Relaxed surfaces of Rh2Ni17O20 (P1)

Miller indices refer to the conventional cell with roughly a = 5.1 Å, b = 5.1 Å, c = 14.2 Å, alpha = 93.5°, beta = 93.5°, gamma = 80.4°. A slab's termination, or an adsorbate's site, needn't be the most stable one. Unless it was free, the lattice is the bulk crystal's, which may come from another functional.

A (11-6) slab with NH3 added as an adsorbate (H3NNi68O80Rh8, net moment 6 μB), relaxed in r2SCAN+U with the first 39 atoms held:
160
Lattice="6.6281 0 0 0.0996 26.5089 0 0 0 20.9123" pbc="T T F"
O 3.388 10.003 5.826
Rh 1.378 15.811 5.905
O 3.331 3.289 6.05
Ni 0.024 6.574 6.036
Rh 2.647 11.866 6.042
O 2 0.64 6.069
Ni 3.989 1.306 6.09
O 5.976 1.965 6.071
Ni 1.343 2.634 6.09
Ni 5.326 3.95 6.084
O 0.692 4.615 6.077
Ni 2.68 5.272 6.091
O 4.651 5.916 6.061
O 2.039 7.259 6.069
Ni 3.981 7.946 6.12
O 5.948 8.574 6.099
Ni 1.451 9.196 6.118
Ni 5.376 10.61 6.079
O 0.775 11.013 6.084
O 4.572 12.539 6.129
O 2.229 14.002 6.098
Ni 4.172 14.558 6.086
O 6.041 15.429 6.077
O 3.363 16.579 6.106
Ni 5.383 17.295 6.106
O 0.781 17.888 6.073
Ni 2.741 18.577 6.108
O 4.733 19.23 6.086
Ni 0.09 19.91 6.103
O 2.074 20.539 6.081
Ni 4.072 21.216 6.103
O 6.062 21.863 6.081
Ni 1.426 22.536 6.1
O 3.414 23.182 6.079
Ni 5.405 23.857 6.097
O 0.765 24.506 6.077
Ni 2.759 25.175 6.096
O 4.747 25.828 6.072
Ni 0.111 26.496 6.087
O 6.645 6.666 8.021
O 2.701 12.088 8.014
Ni 1.987 0.656 8.149
Ni 5.961 1.98 8.134
O 1.305 2.618 8.144
Ni 3.321 3.289 8.127
O 4.038 7.795 8.146
O 5.495 10.663 8.145
Ni 0.766 11.263 8.099
Rh 4.7 12.57 8.14
Ni 2.007 13.958 8.114
O 4.088 14.562 8.148
Ni 6.067 15.227 8.134
Ni 3.402 23.193 8.15
Ni 0.752 24.517 8.147
Ni 4.731 25.84 8.15
O 3.988 1.308 8.162
O 5.33 3.949 8.157
Ni 0.66 4.633 8.18
O 2.651 5.281 8.153
Ni 4.709 5.921 8.156
Ni 2.012 7.281 8.16
Rh 5.944 8.58 8.152
O 1.238 9.21 8.187
O 1.407 15.917 8.228
Ni 3.382 16.58 8.157
O 5.371 17.235 8.159
Ni 0.746 17.885 8.152
O 2.731 18.554 8.163
Ni 4.722 19.223 8.161
O 0.085 19.869 8.152
Ni 2.072 20.544 8.154
O 4.06 21.199 8.157
Ni 6.051 21.867 8.151
O 1.411 22.522 8.155
O 5.392 23.843 8.151
O 2.737 25.17 8.153
O 6.719 26.505 8.156
O 6.654 13.234 8.294
O 3.323 3.359 10.131
O 1.972 0.635 10.249
O 0.726 4.501 10.23
O 2.178 7.363 10.249
Ni 4.079 7.957 10.236
O 6.029 8.761 10.238
Rh 1.397 9.273 10.241
Ni 5.328 10.621 10.239
O 2.078 13.899 10.25
O 3.391 16.563 10.248
O 4.717 19.208 10.248
O 2.067 20.529 10.244
O 6.047 21.847 10.239
Ni 1.405 22.519 10.25
O 3.395 23.171 10.24
Ni 5.383 23.839 10.245
O 0.742 24.498 10.239
O 4.725 25.813 10.223
Ni 3.933 1.327 10.307
O 5.926 1.961 10.342
Ni 1.37 2.62 10.3
Ni 5.318 4.019 10.285
Rh 2.631 5.293 10.262
O 4.552 5.935 10.349
O 0.772 11.248 10.268
Ni 2.734 11.902 10.287
O 4.694 12.6 10.266
Ni 0.08 13.272 10.287
Ni 4.047 14.59 10.269
O 6.036 15.249 10.263
Ni 1.399 15.902 10.276
Ni 5.38 17.227 10.257
O 0.74 17.887 10.251
Ni 2.727 18.551 10.259
Ni 0.078 19.872 10.255
Ni 4.055 21.197 10.254
Ni 2.732 25.17 10.257
Ni 6.711 26.486 10.254
O 3.347 9.952 10.387
Ni 1.982 0.708 12.325
O 3.965 1.103 12.318
O 1.141 2.559 12.349
O 5.531 4.047 12.3
Ni 0.772 4.633 12.281
O 2.653 5.464 12.267
Ni 1.942 7.305 12.268
Ni 6.019 8.55 12.287
O 1.376 9.308 12.312
O 5.364 10.634 12.344
Ni 0.702 11.289 12.328
Ni 4.698 12.603 12.34
O 0.058 13.267 12.35
Ni 2.051 13.928 12.316
O 4.043 14.587 12.34
Ni 6.026 15.255 12.317
O 1.394 15.907 12.342
Ni 3.378 16.575 12.311
O 5.368 17.232 12.332
Ni 0.727 17.895 12.308
O 2.719 18.548 12.329
Ni 4.705 19.216 12.305
O 6.697 19.868 12.326
Ni 2.054 20.535 12.302
O 4.044 21.187 12.325
Ni 6.033 21.852 12.299
O 1.393 22.501 12.32
Ni 3.376 23.171 12.298
O 5.388 23.813 12.32
Ni 0.74 24.489 12.296
O 2.689 25.12 12.32
Ni 4.692 25.762 12.292
O 6.7 26.501 12.311
Rh 5.863 1.979 12.383
Rh 4.673 5.932 12.435
O 4.053 7.957 12.35
Ni 3.399 9.959 12.365
O 2.709 11.954 12.36
O 0.03 6.651 12.664
N 4.761 5.859 14.47
H 5.726 6.146 14.63
H 4.614 4.908 14.791
H 4.126 6.489 14.947

A (11-6) slab with NH3 added as an adsorbate (H3NNi68O80Rh8, net moment 6 μB), relaxed in r2SCAN+U with the first 39 atoms held:
160
Lattice="6.6281 0 0 0.0996 26.5089 0 0 0 20.9123" pbc="T T F"
O 6.625 6.644 5.826
O 6.609 0.002 6.14
Ni 1.995 0.716 6.104
O 3.979 1.118 6.12
Rh 5.871 1.983 6.068
O 1.143 2.554 6.101
Ni 0.786 4.614 6.126
Rh 4.717 5.943 6.089
Ni 1.952 7.294 6.147
O 4.061 7.951 6.12
Ni 6.012 8.562 6.13
O 1.366 9.293 6.107
Ni 3.392 9.955 6.054
O 5.355 10.631 6.087
Ni 0.697 11.285 6.091
O 2.701 11.948 6.085
Ni 4.687 12.597 6.091
O 6.676 13.264 6.074
Ni 2.045 13.921 6.101
O 4.037 14.583 6.083
Ni 6.02 15.253 6.099
O 1.387 15.908 6.073
Ni 3.373 16.574 6.098
O 5.363 17.232 6.088
Ni 0.724 17.897 6.104
O 2.717 18.552 6.089
Ni 4.704 19.22 6.108
O 6.697 19.871 6.093
Ni 2.056 20.542 6.11
O 4.046 21.194 6.094
Ni 6.035 21.861 6.112
O 1.398 22.509 6.096
Ni 3.381 23.184 6.12
O 5.395 23.823 6.098
Ni 0.75 24.502 6.117
O 2.697 25.131 6.103
Ni 4.701 25.774 6.125
O 5.541 4.053 6.151
O 2.658 5.457 6.156
O 3.337 9.934 8.037
Ni 3.937 1.319 8.123
O 5.933 1.959 8.107
Ni 1.376 2.615 8.133
O 4.524 5.924 8.062
Ni 0.073 13.274 8.139
Ni 4.042 14.59 8.148
Ni 1.397 15.905 8.138
O 1.979 0.632 8.181
Ni 5.326 3.998 8.154
O 0.732 4.499 8.206
Rh 2.625 5.29 8.168
O 2.171 7.357 8.186
Ni 4.062 7.984 8.2
O 6.012 8.764 8.202
Rh 1.385 9.273 8.179
Ni 5.318 10.632 8.19
O 0.739 11.234 8.154
Ni 2.711 11.907 8.182
O 4.695 12.602 8.174
O 2.064 13.927 8.154
O 6.032 15.253 8.157
O 3.391 16.568 8.169
Ni 5.378 17.228 8.158
O 0.739 17.892 8.168
Ni 2.728 18.551 8.156
O 4.718 19.212 8.17
Ni 0.079 19.871 8.161
O 2.068 20.531 8.174
Ni 4.057 21.196 8.161
O 6.049 21.848 8.177
Ni 1.408 22.517 8.165
O 3.398 23.172 8.179
Ni 5.387 23.836 8.17
O 0.746 24.494 8.179
Ni 2.736 25.166 8.163
O 4.728 25.81 8.2
Ni 6.716 26.478 8.177
O 3.33 3.358 8.299
O 6.659 13.238 10.138
Ni 0.661 4.623 10.248
O 1.416 15.92 10.197
Ni 1.986 0.645 10.27
O 3.987 1.302 10.26
Ni 5.96 1.968 10.286
O 1.304 2.613 10.282
Ni 3.317 3.279 10.297
O 5.325 3.952 10.272
O 2.652 5.279 10.289
Ni 4.698 5.909 10.302
Ni 2.002 7.277 10.264
O 4.032 7.785 10.304
Rh 5.938 8.581 10.276
O 1.234 9.205 10.251
O 5.498 10.656 10.322
Ni 0.786 11.279 10.34
O 2.685 12.086 10.277
Rh 4.689 12.569 10.294
Ni 2.013 13.947 10.279
O 4.094 14.563 10.271
Ni 6.075 15.226 10.279
Ni 3.387 16.579 10.264
O 5.373 17.238 10.262
Ni 0.75 17.881 10.265
O 2.735 18.554 10.259
Ni 4.725 19.222 10.258
O 0.087 19.866 10.273
Ni 2.073 20.539 10.264
O 4.061 21.197 10.263
Ni 6.052 21.86 10.267
O 1.411 22.517 10.264
Ni 3.402 23.185 10.268
O 5.392 23.837 10.268
Ni 0.752 24.506 10.27
O 2.736 25.163 10.266
Ni 4.729 25.829 10.269
O 6.718 26.497 10.265
O 6.628 6.654 10.403
O 1.994 0.629 12.345
Ni 3.983 1.289 12.323
O 5.971 1.95 12.347
Ni 1.34 2.612 12.325
Ni 5.324 3.923 12.337
Ni 2.671 5.244 12.347
Ni 4.003 7.861 12.324
O 5.957 8.561 12.333
Ni 1.382 9.18 12.31
O 4.57 12.559 12.311
O 2.245 13.989 12.307
Ni 4.2 14.581 12.327
O 6.049 15.439 12.337
O 3.376 16.576 12.333
Ni 5.389 17.299 12.314
Ni 2.748 18.572 12.313
O 4.738 19.235 12.344
Ni 0.094 19.905 12.322
O 2.074 20.535 12.342
Ni 4.07 21.212 12.317
O 6.062 21.86 12.343
Ni 1.424 22.528 12.318
O 3.41 23.178 12.343
Ni 5.402 23.846 12.32
O 0.76 24.5 12.343
Ni 2.754 25.164 12.32
O 4.742 25.819 12.346
Ni 0.107 26.481 12.321
O 3.328 3.271 12.369
O 0.687 4.594 12.353
O 4.651 5.89 12.385
Ni 0.033 6.551 12.384
O 2.032 7.251 12.368
Ni 5.439 10.672 12.355
O 0.776 11.03 12.377
O 0.794 17.867 12.354
Rh 2.625 11.977 12.496
Rh 1.389 15.808 12.514
O 3.406 9.932 12.723
H 3.305 10.152 13.691
N 2.704 11.701 14.465
H 1.763 11.825 14.831
H 3.274 12.421 14.902

A (11-6) slab with NH3 added as an adsorbate (H3NNi68O80Rh8, net moment 6 μB), relaxed in r2SCAN+U with the first 39 atoms held:
160
Lattice="6.6281 0 0 0.0996 26.5089 0 0 0 20.9123" pbc="T T F"
O 3.388 10.003 5.826
Rh 1.378 15.811 5.905
O 3.331 3.289 6.05
Ni 0.024 6.574 6.036
Rh 2.647 11.866 6.042
O 2 0.64 6.069
Ni 3.989 1.306 6.09
O 5.976 1.965 6.071
Ni 1.343 2.634 6.09
Ni 5.326 3.95 6.084
O 0.692 4.615 6.077
Ni 2.68 5.272 6.091
O 4.651 5.916 6.061
O 2.039 7.259 6.069
Ni 3.981 7.946 6.12
O 5.948 8.574 6.099
Ni 1.451 9.196 6.118
Ni 5.376 10.61 6.079
O 0.775 11.013 6.084
O 4.572 12.539 6.129
O 2.229 14.002 6.098
Ni 4.172 14.558 6.086
O 6.041 15.429 6.077
O 3.363 16.579 6.106
Ni 5.383 17.295 6.106
O 0.781 17.888 6.073
Ni 2.741 18.577 6.108
O 4.733 19.23 6.086
Ni 0.09 19.91 6.103
O 2.074 20.539 6.081
Ni 4.072 21.216 6.103
O 6.062 21.863 6.081
Ni 1.426 22.536 6.1
O 3.414 23.182 6.079
Ni 5.405 23.857 6.097
O 0.765 24.506 6.077
Ni 2.759 25.175 6.096
O 4.747 25.828 6.072
Ni 0.111 26.496 6.087
O 6.637 6.665 8.023
O 2.701 12.09 8.014
O 1.313 2.624 8.142
Ni 3.322 3.285 8.129
Ni 4.703 5.915 8.124
O 5.496 10.663 8.145
Ni 0.767 11.265 8.099
Rh 4.701 12.571 8.14
Ni 2.008 13.96 8.113
O 4.089 14.562 8.148
Ni 6.067 15.229 8.133
Ni 3.402 23.193 8.149
Ni 0.752 24.518 8.148
Ni 4.732 25.841 8.149
Ni 1.987 0.656 8.15
O 3.984 1.307 8.16
Ni 5.967 1.978 8.15
O 5.327 3.966 8.157
Ni 0.665 4.63 8.177
O 2.655 5.285 8.154
Ni 2.008 7.281 8.164
O 4.042 7.783 8.153
Rh 5.944 8.581 8.154
O 1.238 9.209 8.188
O 1.407 15.918 8.228
Ni 3.382 16.582 8.157
O 5.371 17.235 8.159
Ni 0.746 17.887 8.152
O 2.732 18.555 8.164
Ni 4.722 19.224 8.161
O 0.085 19.869 8.151
Ni 2.071 20.545 8.154
O 4.06 21.199 8.157
Ni 6.051 21.868 8.151
O 1.411 22.522 8.155
O 5.392 23.841 8.15
O 2.738 25.168 8.152
O 6.722 26.499 8.154
O 6.654 13.234 8.295
O 3.331 3.366 10.134
O 1.974 0.632 10.247
O 0.744 4.516 10.222
Ni 4.076 7.977 10.238
O 6.028 8.765 10.238
Rh 1.398 9.277 10.244
Ni 5.332 10.629 10.239
O 2.079 13.903 10.25
O 3.392 16.565 10.248
O 4.717 19.209 10.248
O 2.067 20.53 10.244
O 6.047 21.847 10.24
Ni 1.405 22.521 10.25
O 3.395 23.171 10.24
Ni 5.384 23.839 10.244
O 0.74 24.499 10.242
O 4.726 25.808 10.221
Ni 3.945 1.327 10.303
O 5.931 1.96 10.303
Ni 1.367 2.619 10.299
Ni 5.33 3.993 10.282
Rh 2.64 5.296 10.27
O 2.18 7.368 10.253
O 0.773 11.252 10.269
Ni 2.735 11.909 10.287
O 4.696 12.604 10.265
Ni 0.081 13.277 10.287
Ni 4.048 14.594 10.27
O 6.037 15.252 10.263
Ni 1.399 15.905 10.276
Ni 5.38 17.23 10.258
O 0.74 17.889 10.251
Ni 2.727 18.554 10.26
Ni 0.078 19.873 10.255
Ni 4.055 21.198 10.254
Ni 2.73 25.171 10.255
Ni 6.708 26.495 10.257
O 4.537 5.929 10.416
O 3.346 9.959 10.384
O 6.594 -0.001 12.328
Ni 1.982 0.716 12.313
O 3.956 1.098 12.319
O 1.163 2.573 12.348
O 5.553 4.064 12.287
Ni 0.796 4.63 12.285
O 2.657 5.471 12.281
Ni 1.955 7.31 12.279
O 4.063 7.973 12.331
Ni 6.024 8.578 12.301
O 1.382 9.312 12.313
O 5.37 10.643 12.343
Ni 0.708 11.298 12.331
Ni 4.701 12.61 12.342
O 0.06 13.273 12.35
Ni 2.053 13.934 12.317
O 4.044 14.591 12.34
Ni 6.027 15.26 12.318
O 1.395 15.911 12.342
Ni 3.379 16.578 12.312
O 5.369 17.234 12.333
Ni 0.727 17.898 12.309
O 2.719 18.55 12.329
Ni 4.705 19.218 12.305
O 6.697 19.869 12.327
Ni 2.054 20.537 12.302
O 4.044 21.188 12.326
Ni 6.032 21.853 12.298
O 1.392 22.502 12.321
Ni 3.374 23.171 12.296
O 5.387 23.813 12.322
Ni 0.738 24.491 12.295
O 2.686 25.116 12.322
Ni 4.687 25.761 12.282
Rh 5.864 1.99 12.404
Rh 4.722 5.963 12.395
Ni 3.404 9.969 12.366
O 2.711 11.959 12.359
O 6.631 6.663 12.634
N 5.811 2.079 14.438
H 4.981 2.596 14.71
H 6.635 2.571 14.77
H 5.784 1.158 14.863

A (11-6) slab with NH3 added as an adsorbate (H3NNi68O80Rh8, net moment 8 μB), relaxed in r2SCAN+U with the first 39 atoms held:
160
Lattice="6.6281 0 0 0.0996 26.5089 0 0 0 20.9123" pbc="T T F"
O 6.625 6.644 5.826
O 6.609 0.002 6.14
Ni 1.995 0.716 6.104
O 3.979 1.118 6.12
Rh 5.871 1.983 6.068
O 1.143 2.554 6.101
Ni 0.786 4.614 6.126
Rh 4.717 5.943 6.089
Ni 1.952 7.294 6.147
O 4.061 7.951 6.12
Ni 6.012 8.562 6.13
O 1.366 9.293 6.107
Ni 3.392 9.955 6.054
O 5.355 10.631 6.087
Ni 0.697 11.285 6.091
O 2.701 11.948 6.085
Ni 4.687 12.597 6.091
O 6.676 13.264 6.074
Ni 2.045 13.921 6.101
O 4.037 14.583 6.083
Ni 6.02 15.253 6.099
O 1.387 15.908 6.073
Ni 3.373 16.574 6.098
O 5.363 17.232 6.088
Ni 0.724 17.897 6.104
O 2.717 18.552 6.089
Ni 4.704 19.22 6.108
O 6.697 19.871 6.093
Ni 2.056 20.542 6.11
O 4.046 21.194 6.094
Ni 6.035 21.861 6.112
O 1.398 22.509 6.096
Ni 3.381 23.184 6.12
O 5.395 23.823 6.098
Ni 0.75 24.502 6.117
O 2.697 25.131 6.103
Ni 4.701 25.774 6.125
O 5.541 4.053 6.151
O 2.658 5.457 6.156
O 3.337 9.954 8.04
Ni 3.935 1.324 8.123
O 5.931 1.958 8.108
Ni 1.375 2.616 8.133
O 4.522 5.923 8.06
Ni 2.727 11.9 8.15
Ni 0.074 13.269 8.143
Ni 1.397 15.897 8.147
O 1.977 0.632 8.181
Ni 5.325 4 8.156
O 0.73 4.498 8.206
Rh 2.624 5.289 8.168
O 2.169 7.36 8.18
Ni 4.062 7.976 8.201
O 6.02 8.76 8.19
Rh 1.387 9.27 8.181
Ni 5.324 10.622 8.19
O 0.766 11.247 8.16
O 4.687 12.6 8.167
O 2.067 13.909 8.185
Ni 4.044 14.587 8.156
O 6.044 15.252 8.165
O 3.375 16.558 8.174
Ni 5.375 17.227 8.157
O 0.742 17.877 8.169
Ni 2.725 18.553 8.155
O 4.715 19.21 8.166
Ni 0.076 19.874 8.157
O 2.065 20.53 8.171
Ni 4.055 21.2 8.159
O 6.046 21.849 8.174
Ni 1.405 22.521 8.163
O 3.396 23.172 8.178
Ni 5.385 23.841 8.169
O 0.745 24.495 8.179
Ni 2.735 25.171 8.163
O 4.726 25.811 8.2
Ni 6.714 26.481 8.177
O 3.328 3.357 8.3
O 6.65 13.231 10.14
O 1.233 9.2 10.241
O 5.37 17.244 10.241
Ni 1.984 0.65 10.27
O 3.984 1.303 10.261
Ni 5.957 1.972 10.288
O 1.302 2.612 10.282
Ni 3.315 3.281 10.299
O 5.323 3.949 10.273
Ni 0.659 4.623 10.251
O 2.648 5.273 10.287
Ni 4.694 5.906 10.309
Ni 2 7.269 10.263
O 4.034 7.774 10.278
Rh 5.94 8.569 10.27
O 5.496 10.651 10.29
Ni 0.766 11.254 10.346
Rh 4.697 12.556 10.298
Ni 2.016 13.939 10.338
O 4.082 14.554 10.258
Ni 6.055 15.224 10.3
O 1.411 15.93 10.327
Ni 3.396 16.584 10.268
Ni 0.735 17.905 10.261
O 2.728 18.559 10.25
Ni 4.716 19.232 10.253
O 0.078 19.88 10.26
Ni 2.068 20.549 10.26
O 4.055 21.204 10.258
Ni 6.046 21.872 10.264
O 1.407 22.523 10.261
Ni 3.397 23.194 10.266
O 5.388 23.842 10.267
Ni 0.749 24.514 10.27
O 2.733 25.166 10.266
Ni 4.726 25.836 10.269
O 6.715 26.499 10.265
O 6.628 6.649 10.398
O 2.698 12.068 10.443
O 1.991 0.633 12.347
Ni 3.981 1.299 12.324
O 5.968 1.954 12.349
Ni 1.337 2.623 12.327
Ni 5.32 3.937 12.339
Ni 3.969 7.941 12.297
O 5.946 8.547 12.317
Ni 1.452 9.174 12.318
O 4.584 12.5 12.311
Ni 4.192 14.547 12.334
O 3.375 16.595 12.328
Ni 5.371 17.305 12.296
O 0.757 17.912 12.336
Ni 2.737 18.583 12.298
O 4.723 19.251 12.338
Ni 0.082 19.92 12.311
O 2.066 20.547 12.339
Ni 4.062 21.224 12.312
O 6.055 21.871 12.342
Ni 1.418 22.54 12.315
O 3.404 23.186 12.343
Ni 5.397 23.858 12.318
O 0.756 24.506 12.343
Ni 2.75 25.175 12.319
O 4.738 25.825 12.347
Ni 0.103 26.492 12.321
O 3.326 3.273 12.372
O 0.684 4.596 12.354
Ni 2.675 5.259 12.35
O 4.648 5.899 12.383
Ni 6.648 6.56 12.384
O 2.029 7.234 12.357
Ni 5.37 10.58 12.355
O 0.773 10.99 12.366
Rh 2.653 11.833 12.417
O 2.292 14.003 12.353
O 5.999 15.446 12.354
Rh 1.388 15.857 12.437
O 3.392 9.957 12.646
N 1.289 15.598 14.45
H 1.738 14.699 14.614
H 0.303 15.511 14.683
H 1.719 16.312 15.027
